Relaxed point defects in LiIn5Se8 (F-43m)

Each is one defect in a periodic cell, named by the atoms that it adds and removes. Nearby atoms may have rearranged, and its site needn't be the most stable one. Unless it was free, the lattice is the bulk crystal's, which may come from another functional.

One Li vacancy (In25Li4Se40), relaxed in r2SCAN+rVV10:
69
Lattice="0 -11.2868 0 11.2868 5.6434 5.6434 -5.6434 -5.6434 11.2868" pbc="T T T"
Se 1.31 -6.928 1.312
Se 1.407 -1.414 1.409
In 1.477 -4.1 1.48
In 2.818 -8.456 2.819
In -1.485 -9.802 4.093
In 1.48 -1.484 4.095
Se -1.458 -7.104 4.178
In 7.193 -7.128 4.158
Se 1.45 -4.184 4.183
In 4.144 -4.155 4.156
Se 4.179 -1.458 4.183
Se 7.109 1.46 4.185
Se -1.311 -12.596 4.339
Se 1.307 -9.977 4.337
Se 4.355 -6.95 4.332
Se 6.947 -4.334 4.332
Li -0.006 -5.646 5.645
Li 5.642 0.002 5.638
Se -1.311 -9.98 6.931
Se 1.308 -1.311 6.933
Se 6.95 -6.953 6.95
Se 4.354 -4.332 6.951
Se 9.975 1.285 6.954
In -1.488 -12.775 7.143
In 1.481 -9.805 7.137
Se 4.182 -9.826 7.099
Se 1.456 -7.104 7.104
In 4.15 -7.125 7.125
Se -1.461 -4.185 7.108
In 7.192 -4.159 7.123
Se 9.878 -4.229 7.05
Se 7.104 -1.459 7.094
In 9.807 -1.543 7.121
In -2.824 -8.474 8.468
In 2.822 -2.822 8.465
In 8.467 2.813 8.462
In -4.164 -12.83 9.81
Se -1.46 -12.746 9.837
Se 1.461 -9.826 9.831
In 4.162 -9.805 9.793
In 1.493 -7.125 9.805
Se 4.188 -7.104 9.826
In -1.549 -4.159 9.807
Se 7.104 -4.185 9.822
In 7.131 -1.488 9.788
Se -4.235 -15.516 9.88
Se -4.332 -10.002 9.976
Se -1.306 -6.953 9.98
Se 1.289 -4.332 9.979
Se 4.336 -1.311 9.998
Se 6.955 1.307 9.999
Li 0.001 -11.284 11.293
Li 5.649 -5.646 11.286
Se 4.337 -9.977 12.593
Se 1.288 -6.95 12.598
Se -1.304 -4.334 12.598
Se 6.955 -1.309 12.591
Se 1.465 -12.745 12.748
Se -1.465 -9.826 12.745
Se 4.193 -4.184 12.747
In -1.55 -7.128 12.772
Se 7.102 -7.104 12.752
In 1.499 -4.155 12.774
In 4.163 -1.484 12.836
In 7.128 1.485 12.837
In 2.825 -8.456 14.111
In 4.166 -4.1 15.451
Se 4.237 -1.414 15.521
Se 4.333 -6.928 15.618
